Relaxed surfaces of Cu3Sn (Cmcm)

Miller indices refer to the conventional cell with roughly a = 5.5 Å, b = 47.8 Å, c = 4.3 Å. A slab's termination, or an adsorbate's site, needn't be the most stable one. Unless it was free, the lattice is the bulk crystal's, which may come from another functional.

A (010) slab with N added as an adsorbate (60 Cu, 1 N and 20 Sn atoms), relaxed in RPBE with the first 66 atoms held:
81
Lattice="4.3808 5.6018 0 -4.3808 5.6018 0 0 0 37.3917" pbc="T T F"
Sn -1.095 5.602 5.787
Sn 3.286 5.602 5.787
Cu -1.095 2.801 6.257
Cu -1.095 8.403 6.257
Cu 1.095 1.417 6.794
Cu 1.095 4.185 6.794
Cu 1.095 7.019 6.794
Cu 1.095 9.787 6.794
Cu -1.095 4.266 8.343
Cu 3.286 4.266 8.343
Cu -1.095 6.938 8.343
Cu 3.286 6.938 8.343
Cu -3.286 5.602 9.008
Cu 1.095 5.602 9.008
Sn 1.095 2.801 9.263
Sn 1.095 8.403 9.263
Sn -1.095 5.602 10.829
Sn 3.286 5.602 10.829
Cu -1.095 2.801 11.033
Cu -1.095 8.403 11.033
Cu 1.095 1.427 11.737
Cu 1.095 4.174 11.737
Cu 1.095 7.029 11.737
Cu 1.095 9.776 11.737
Cu -1.095 4.221 13.274
Cu 3.286 4.221 13.274
Cu -1.095 6.982 13.274
Cu 3.286 6.982 13.274
Cu -3.286 5.602 13.96
Cu 1.095 5.602 13.96
Sn 1.095 2.801 14.192
Sn 1.095 8.403 14.192
Sn -1.095 5.602 15.752
Sn 3.286 5.602 15.752
Cu -1.095 2.801 15.947
Cu -1.095 8.403 15.947
Cu 1.095 1.473 16.691
Cu 1.095 4.129 16.691
Cu 1.095 7.075 16.691
Cu 1.095 9.73 16.691
Cu -1.095 1.473 18.201
Cu -1.095 4.129 18.201
Cu -1.095 7.075 18.201
Cu -1.095 9.73 18.201
Cu 1.095 2.801 18.944
Cu 1.095 8.403 18.944
Sn -3.286 5.602 19.14
Sn 1.095 5.602 19.14
Sn -1.095 2.801 20.699
Sn -1.095 8.403 20.699
Cu -1.095 5.602 20.932
Cu 3.286 5.602 20.932
Cu -3.286 4.221 21.618
Cu 1.095 4.221 21.618
Cu -3.286 6.982 21.618
Cu 1.095 6.982 21.618
Cu -1.095 1.427 23.154
Cu -1.095 4.174 23.154
Cu -1.095 7.029 23.154
Cu -1.095 9.776 23.154
Cu 1.095 2.801 23.859
Cu 1.095 8.403 23.859
Sn -3.286 5.602 24.063
Sn 1.095 5.602 24.063
Sn -1.095 2.801 25.629
Sn -1.095 8.403 25.629
Cu -1.083 5.603 25.856
Cu 3.273 5.603 25.856
Cu 1.095 4.288 26.542
Cu -3.286 6.91 26.514
Cu 1.095 6.912 26.512
Cu -3.286 4.249 26.562
Cu -1.139 4.215 28.094
Cu -1.051 9.816 28.094
Cu -0.942 1.351 28.181
Cu -1.249 6.953 28.181
Cu 1.095 8.33 28.544
N -3.286 6.923 28.555
Cu 1.095 3.168 28.873
Sn 1.095 5.733 29.118
Sn -3.286 5.127 29.746

A (010) slab with N added as an adsorbate (60 Cu, 1 N and 20 Sn atoms), relaxed in RPBE with the first 66 atoms held:
81
Lattice="4.3808 5.6018 0 -4.3808 5.6018 0 0 0 37.3917" pbc="T T F"
Sn -1.095 5.602 5.787
Sn 3.286 5.602 5.787
Cu -1.095 2.801 6.257
Cu -1.095 8.403 6.257
Cu 1.095 1.417 6.794
Cu 1.095 4.185 6.794
Cu 1.095 7.019 6.794
Cu 1.095 9.787 6.794
Cu -1.095 4.266 8.343
Cu 3.286 4.266 8.343
Cu -1.095 6.938 8.343
Cu 3.286 6.938 8.343
Cu -3.286 5.602 9.008
Cu 1.095 5.602 9.008
Sn 1.095 2.801 9.263
Sn 1.095 8.403 9.263
Sn -1.095 5.602 10.829
Sn 3.286 5.602 10.829
Cu -1.095 2.801 11.033
Cu -1.095 8.403 11.033
Cu 1.095 1.427 11.737
Cu 1.095 4.174 11.737
Cu 1.095 7.029 11.737
Cu 1.095 9.776 11.737
Cu -1.095 4.221 13.274
Cu 3.286 4.221 13.274
Cu -1.095 6.982 13.274
Cu 3.286 6.982 13.274
Cu -3.286 5.602 13.96
Cu 1.095 5.602 13.96
Sn 1.095 2.801 14.192
Sn 1.095 8.403 14.192
Sn -1.095 5.602 15.752
Sn 3.286 5.602 15.752
Cu -1.095 2.801 15.947
Cu -1.095 8.403 15.947
Cu 1.095 1.473 16.691
Cu 1.095 4.129 16.691
Cu 1.095 7.075 16.691
Cu 1.095 9.73 16.691
Cu -1.095 1.473 18.201
Cu -1.095 4.129 18.201
Cu -1.095 7.075 18.201
Cu -1.095 9.73 18.201
Cu 1.095 2.801 18.944
Cu 1.095 8.403 18.944
Sn -3.286 5.602 19.14
Sn 1.095 5.602 19.14
Sn -1.095 2.801 20.699
Sn -1.095 8.403 20.699
Cu -1.095 5.602 20.932
Cu 3.286 5.602 20.932
Cu -3.286 4.221 21.618
Cu 1.095 4.221 21.618
Cu -3.286 6.982 21.618
Cu 1.095 6.982 21.618
Cu -1.095 1.427 23.154
Cu -1.095 4.174 23.154
Cu -1.095 7.029 23.154
Cu -1.095 9.776 23.154
Cu 1.095 2.801 23.859
Cu 1.095 8.403 23.859
Sn -3.286 5.602 24.063
Sn 1.095 5.602 24.063
Sn -1.095 2.801 25.629
Sn -1.095 8.403 25.629
Cu -1.095 5.61 25.831
Cu 3.286 5.594 25.831
Cu -3.318 4.275 26.588
Cu 1.127 4.275 26.588
Cu -3.254 6.929 26.588
Cu 1.063 6.929 26.588
Cu -1.095 4.424 28.049
Cu 3.286 6.779 28.049
Cu -1.095 7.1 28.166
Cu -1.095 9.705 28.166
Cu 0.848 2.801 28.728
Cu 1.342 8.403 28.728
N -1.095 2.801 29.111
Sn -3.286 5.602 29.238
Sn 1.095 5.602 29.238

A (010) slab (60 Cu and 20 Sn atoms), relaxed in RPBE with the first 66 atoms held:
80
Lattice="4.3808 5.6018 0 -4.3808 5.6018 0 0 0 37.3917" pbc="T T F"
Sn -1.095 5.602 5.787
Sn 3.286 5.602 5.787
Cu -1.095 2.801 6.257
Cu -1.095 8.403 6.257
Cu 1.095 1.417 6.794
Cu 1.095 4.185 6.794
Cu 1.095 7.019 6.794
Cu 1.095 9.787 6.794
Cu -1.095 4.266 8.343
Cu 3.286 4.266 8.343
Cu -1.095 6.938 8.343
Cu 3.286 6.938 8.343
Cu -3.286 5.602 9.008
Cu 1.095 5.602 9.008
Sn 1.095 2.801 9.263
Sn 1.095 8.403 9.263
Sn -1.095 5.602 10.829
Sn 3.286 5.602 10.829
Cu -1.095 2.801 11.033
Cu -1.095 8.403 11.033
Cu 1.095 1.427 11.737
Cu 1.095 4.174 11.737
Cu 1.095 7.029 11.737
Cu 1.095 9.776 11.737
Cu -1.095 4.221 13.274
Cu 3.286 4.221 13.274
Cu -1.095 6.982 13.274
Cu 3.286 6.982 13.274
Cu -3.286 5.602 13.96
Cu 1.095 5.602 13.96
Sn 1.095 2.801 14.192
Sn 1.095 8.403 14.192
Sn -1.095 5.602 15.752
Sn 3.286 5.602 15.752
Cu -1.095 2.801 15.947
Cu -1.095 8.403 15.947
Cu 1.095 1.473 16.691
Cu 1.095 4.129 16.691
Cu 1.095 7.075 16.691
Cu 1.095 9.73 16.691
Cu -1.095 1.473 18.201
Cu -1.095 4.129 18.201
Cu -1.095 7.075 18.201
Cu -1.095 9.73 18.201
Cu 1.095 2.801 18.944
Cu 1.095 8.403 18.944
Sn -3.286 5.602 19.14
Sn 1.095 5.602 19.14
Sn -1.095 2.801 20.699
Sn -1.095 8.403 20.699
Cu -1.095 5.602 20.932
Cu 3.286 5.602 20.932
Cu -3.286 4.221 21.618
Cu 1.095 4.221 21.618
Cu -3.286 6.982 21.618
Cu 1.095 6.982 21.618
Cu -1.095 1.427 23.154
Cu -1.095 4.174 23.154
Cu -1.095 7.029 23.154
Cu -1.095 9.776 23.154
Cu 1.095 2.801 23.859
Cu 1.095 8.403 23.859
Sn -3.286 5.602 24.063
Sn 1.095 5.602 24.063
Sn -1.095 2.801 25.629
Sn -1.095 8.403 25.629
Cu -1.095 5.602 25.871
Cu 3.285 5.602 25.871
Cu -3.286 4.271 26.544
Cu 1.095 4.269 26.545
Cu -3.286 6.936 26.546
Cu 1.095 6.936 26.545
Cu -1.096 1.415 28.09
Cu -1.095 4.193 28.09
Cu -1.095 7.017 28.09
Cu -1.096 9.794 28.09
Cu 1.095 2.802 28.626
Cu 1.095 8.406 28.623
Sn -3.286 5.605 29.11
Sn 1.095 5.604 29.112

A (010) slab with H2O added as an adsorbate (60 Cu, 2 H, 1 O and 20 Sn atoms), relaxed in r2SCAN with the first 40 atoms held:
83
Lattice="4.2739 5.4817 0 -4.2739 5.4817 0 0 0 36.7389" pbc="T T F"
Sn -1.068 5.482 5.828
Sn 3.205 5.482 5.828
Cu -1.068 2.741 6.273
Cu -1.068 8.222 6.273
Cu 1.068 1.376 6.796
Cu 1.068 4.105 6.796
Cu 1.068 6.858 6.796
Cu 1.068 9.587 6.796
Cu -1.068 4.176 8.299
Cu 3.205 4.176 8.299
Cu -1.068 6.787 8.299
Cu 3.205 6.787 8.299
Cu -3.205 5.482 8.967
Cu 1.068 5.482 8.967
Sn 1.068 2.741 9.154
Sn 1.068 8.222 9.154
Sn -1.068 5.482 10.721
Sn 3.205 5.482 10.721
Cu -1.068 2.741 10.877
Cu -1.068 8.222 10.877
Cu 1.068 1.399 11.563
Cu 1.068 4.083 11.563
Cu 1.068 6.881 11.563
Cu 1.068 9.564 11.563
Cu -1.068 4.126 13.076
Cu 3.205 4.126 13.076
Cu -1.068 6.837 13.076
Cu 3.205 6.837 13.076
Cu -3.205 5.482 13.735
Cu 1.068 5.482 13.735
Sn 1.068 2.741 13.947
Sn 1.068 8.222 13.947
Sn -1.068 5.482 15.481
Sn 3.205 5.482 15.481
Cu -1.068 2.741 15.643
Cu -1.068 8.222 15.643
Cu 1.068 1.451 16.39
Cu 1.068 4.031 16.39
Cu 1.068 6.932 16.39
Cu 1.068 9.513 16.39
Cu -1.07 1.445 17.853
Cu -1.07 4.037 17.853
Cu -1.07 6.927 17.853
Cu -1.07 9.518 17.853
Cu 1.066 2.741 18.59
Cu 1.066 8.222 18.597
Sn -3.207 5.481 18.757
Sn 1.067 5.482 18.757
Sn -1.071 2.741 20.286
Sn -1.073 8.222 20.285
Cu -1.071 5.481 20.489
Cu 3.203 5.482 20.489
Cu -3.21 4.122 21.165
Cu 1.066 4.138 21.157
Cu -3.208 6.826 21.154
Cu 1.064 6.84 21.167
Cu -1.08 1.395 22.667
Cu -1.079 4.087 22.668
Cu -1.067 6.878 22.669
Cu -1.067 9.567 22.671
Cu 1.064 2.74 23.335
Cu 1.062 8.223 23.38
Sn -3.21 5.5 23.52
Sn 1.064 5.464 23.523
Sn -1.068 2.74 25.072
Sn -1.083 8.222 25.081
Cu -1.073 5.474 25.26
Cu 3.203 5.488 25.259
Cu -3.208 4.191 25.898
Cu 1.066 6.77 25.903
Cu 1.06 4.135 26.01
Cu -3.214 6.83 26.005
Cu -1.066 1.391 27.442
Cu -1.065 4.087 27.443
Cu 3.191 4.124 27.419
Cu -1.082 6.84 27.418
Cu 1.048 8.223 27.92
Cu 1.083 2.74 28.13
Sn -3.223 5.417 28.386
Sn 1.048 5.55 28.395
O 1.733 2.71 30.303
H -1.814 7.555 30.272
H 2.164 3.566 30.431

A (010) slab with H2O added as an adsorbate (60 Cu, 2 H, 1 O and 20 Sn atoms), relaxed in r2SCAN with the first 40 atoms held:
83
Lattice="4.2739 5.4817 0 -4.2739 5.4817 0 0 0 36.7389" pbc="T T F"
Sn -1.068 5.482 5.828
Sn 3.205 5.482 5.828
Cu -1.068 2.741 6.273
Cu -1.068 8.222 6.273
Cu 1.068 1.376 6.796
Cu 1.068 4.105 6.796
Cu 1.068 6.858 6.796
Cu 1.068 9.587 6.796
Cu -1.068 4.176 8.299
Cu 3.205 4.176 8.299
Cu -1.068 6.787 8.299
Cu 3.205 6.787 8.299
Cu -3.205 5.482 8.967
Cu 1.068 5.482 8.967
Sn 1.068 2.741 9.154
Sn 1.068 8.222 9.154
Sn -1.068 5.482 10.721
Sn 3.205 5.482 10.721
Cu -1.068 2.741 10.877
Cu -1.068 8.222 10.877
Cu 1.068 1.399 11.563
Cu 1.068 4.083 11.563
Cu 1.068 6.881 11.563
Cu 1.068 9.564 11.563
Cu -1.068 4.126 13.076
Cu 3.205 4.126 13.076
Cu -1.068 6.837 13.076
Cu 3.205 6.837 13.076
Cu -3.205 5.482 13.735
Cu 1.068 5.482 13.735
Sn 1.068 2.741 13.947
Sn 1.068 8.222 13.947
Sn -1.068 5.482 15.481
Sn 3.205 5.482 15.481
Cu -1.068 2.741 15.643
Cu -1.068 8.222 15.643
Cu 1.068 1.451 16.39
Cu 1.068 4.031 16.39
Cu 1.068 6.932 16.39
Cu 1.068 9.513 16.39
Cu -1.068 1.447 17.852
Cu -1.069 4.038 17.854
Cu -1.069 6.925 17.854
Cu -1.068 9.517 17.852
Cu 1.069 2.741 18.596
Cu 1.069 8.223 18.596
Sn -3.207 5.482 18.758
Sn 1.07 5.482 18.752
Sn -1.068 2.741 20.287
Sn -1.068 8.223 20.287
Cu -1.068 5.482 20.484
Cu 3.205 5.482 20.49
Cu 1.069 4.126 21.15
Cu 1.069 6.837 21.15
Cu -3.205 4.13 21.162
Cu -3.205 6.834 21.162
Cu -1.067 1.399 22.671
Cu -1.069 4.087 22.67
Cu -1.069 6.876 22.67
Cu -1.067 9.564 22.671
Cu 1.07 2.741 23.353
Cu 1.07 8.223 23.353
Sn -3.207 5.482 23.518
Sn 1.071 5.482 23.496
Sn -1.067 2.74 25.09
Sn -1.067 8.223 25.09
Cu -1.064 5.482 25.257
Cu 3.203 5.482 25.268
Cu -3.202 4.187 25.942
Cu 1.071 4.172 25.904
Cu -3.202 6.777 25.942
Cu 1.071 6.791 25.904
Cu -1.061 1.381 27.448
Cu -1.065 4.108 27.44
Cu -1.065 6.855 27.44
Cu -1.061 9.582 27.448
Cu 1.073 2.748 27.953
Cu 1.073 8.215 27.953
Sn -3.202 5.482 28.428
Sn 1.073 5.482 28.382
H -0.704 4.724 30.947
H -0.704 6.239 30.947
O -0.137 5.482 31.13

A (010) slab with NH3 added as an adsorbate (60 Cu, 3 H, 1 N and 20 Sn atoms), relaxed in r2SCAN with the first 40 atoms held:
84
Lattice="4.2739 5.4817 0 -4.2739 5.4817 0 0 0 36.7389" pbc="T T F"
Sn -1.068 5.482 5.828
Sn 3.205 5.482 5.828
Cu -1.068 2.741 6.273
Cu -1.068 8.222 6.273
Cu 1.068 1.376 6.796
Cu 1.068 4.105 6.796
Cu 1.068 6.858 6.796
Cu 1.068 9.587 6.796
Cu -1.068 4.176 8.299
Cu 3.205 4.176 8.299
Cu -1.068 6.787 8.299
Cu 3.205 6.787 8.299
Cu -3.205 5.482 8.967
Cu 1.068 5.482 8.967
Sn 1.068 2.741 9.154
Sn 1.068 8.222 9.154
Sn -1.068 5.482 10.721
Sn 3.205 5.482 10.721
Cu -1.068 2.741 10.877
Cu -1.068 8.222 10.877
Cu 1.068 1.399 11.563
Cu 1.068 4.083 11.563
Cu 1.068 6.881 11.563
Cu 1.068 9.564 11.563
Cu -1.068 4.126 13.076
Cu 3.205 4.126 13.076
Cu -1.068 6.837 13.076
Cu 3.205 6.837 13.076
Cu -3.205 5.482 13.735
Cu 1.068 5.482 13.735
Sn 1.068 2.741 13.947
Sn 1.068 8.222 13.947
Sn -1.068 5.482 15.481
Sn 3.205 5.482 15.481
Cu -1.068 2.741 15.643
Cu -1.068 8.222 15.643
Cu 1.068 1.451 16.39
Cu 1.068 4.031 16.39
Cu 1.068 6.932 16.39
Cu 1.068 9.513 16.39
Cu -1.069 1.442 17.852
Cu -1.068 4.035 17.855
Cu -1.069 6.922 17.852
Cu -1.069 9.515 17.854
Cu 1.068 2.737 18.597
Cu 1.068 8.219 18.586
Sn -3.206 5.478 18.757
Sn 1.069 5.477 18.757
Sn -1.07 2.73 20.284
Sn -1.067 8.211 20.284
Cu -1.069 5.47 20.486
Cu 3.205 5.47 20.488
Cu -3.206 4.129 21.153
Cu 1.068 4.111 21.168
Cu -3.206 6.829 21.169
Cu 1.068 6.809 21.157
Cu -1.061 1.38 22.665
Cu -1.061 4.074 22.667
Cu -1.077 6.86 22.665
Cu -1.077 9.554 22.667
Cu 1.068 8.208 23.326
Cu 1.068 2.726 23.382
Sn -3.207 5.442 23.528
Sn 1.068 5.49 23.531
Sn -1.078 2.719 25.072
Sn -1.061 8.201 25.073
Cu -1.07 5.46 25.271
Cu 3.205 5.46 25.272
Cu 1.067 4.173 25.89
Cu -3.207 6.747 25.89
Cu 1.067 6.827 26.039
Cu 1.067 9.571 26.036
Cu -1.08 4.072 27.435
Cu -1.06 6.844 27.436
Cu 3.194 6.845 27.436
Cu -1.06 9.553 27.435
Cu 1.067 2.717 27.91
Cu 1.067 8.193 28.198
Sn 1.067 5.371 28.377
Sn -3.208 5.543 28.371
N 1.045 8.232 30.313
H 0.172 8.638 30.63
H -2.471 3.327 30.662
H 1.132 7.307 30.721

A (010) slab with NH3 added as an adsorbate (60 Cu, 3 H, 1 N and 20 Sn atoms), relaxed in r2SCAN with the first 40 atoms held:
84
Lattice="4.2739 5.4817 0 -4.2739 5.4817 0 0 0 36.7389" pbc="T T F"
Sn -1.068 5.482 5.828
Sn 3.205 5.482 5.828
Cu -1.068 2.741 6.273
Cu -1.068 8.222 6.273
Cu 1.068 1.376 6.796
Cu 1.068 4.105 6.796
Cu 1.068 6.858 6.796
Cu 1.068 9.587 6.796
Cu -1.068 4.176 8.299
Cu 3.205 4.176 8.299
Cu -1.068 6.787 8.299
Cu 3.205 6.787 8.299
Cu -3.205 5.482 8.967
Cu 1.068 5.482 8.967
Sn 1.068 2.741 9.154
Sn 1.068 8.222 9.154
Sn -1.068 5.482 10.721
Sn 3.205 5.482 10.721
Cu -1.068 2.741 10.877
Cu -1.068 8.222 10.877
Cu 1.068 1.399 11.563
Cu 1.068 4.083 11.563
Cu 1.068 6.881 11.563
Cu 1.068 9.564 11.563
Cu -1.068 4.126 13.076
Cu 3.205 4.126 13.076
Cu -1.068 6.837 13.076
Cu 3.205 6.837 13.076
Cu -3.205 5.482 13.735
Cu 1.068 5.482 13.735
Sn 1.068 2.741 13.947
Sn 1.068 8.222 13.947
Sn -1.068 5.482 15.481
Sn 3.205 5.482 15.481
Cu -1.068 2.741 15.643
Cu -1.068 8.222 15.643
Cu 1.068 1.451 16.39
Cu 1.068 4.031 16.39
Cu 1.068 6.932 16.39
Cu 1.068 9.513 16.39
Cu -1.069 1.447 17.853
Cu -1.069 4.038 17.854
Cu -1.069 6.925 17.854
Cu -1.069 9.516 17.853
Cu 1.068 2.742 18.596
Cu 1.068 8.221 18.596
Sn -3.207 5.482 18.743
Sn 1.07 5.482 18.756
Sn -1.069 2.741 20.29
Sn -1.069 8.223 20.29
Cu -1.072 5.482 20.471
Cu 3.208 5.482 20.479
Cu -3.206 4.124 21.136
Cu -3.206 6.841 21.136
Cu 1.068 4.134 21.158
Cu 1.068 6.829 21.158
Cu -1.071 1.399 22.669
Cu -1.068 4.089 22.668
Cu -1.068 6.875 22.668
Cu -1.071 9.565 22.669
Cu 1.067 2.746 23.336
Cu 1.067 8.218 23.334
Sn -3.21 5.482 23.474
Sn 1.07 5.482 23.521
Sn -1.072 2.739 25.097
Sn -1.071 8.225 25.097
Cu -1.073 5.482 25.245
Cu 3.206 5.482 25.26
Cu -3.209 4.152 25.847
Cu -3.209 6.813 25.846
Cu 1.064 4.202 25.958
Cu 1.063 6.761 25.96
Cu -1.077 4.107 27.448
Cu -1.077 6.856 27.448
Cu 3.186 4.1 27.466
Cu 3.186 6.864 27.466
Cu 1.054 2.728 27.932
Cu 1.055 8.236 27.933
Sn -3.221 5.482 28.282
Sn 1.049 5.481 28.468
H -1.778 5.406 30.828
N -2.787 5.491 30.773
H -3.072 6.358 31.21
H -3.216 4.711 31.255
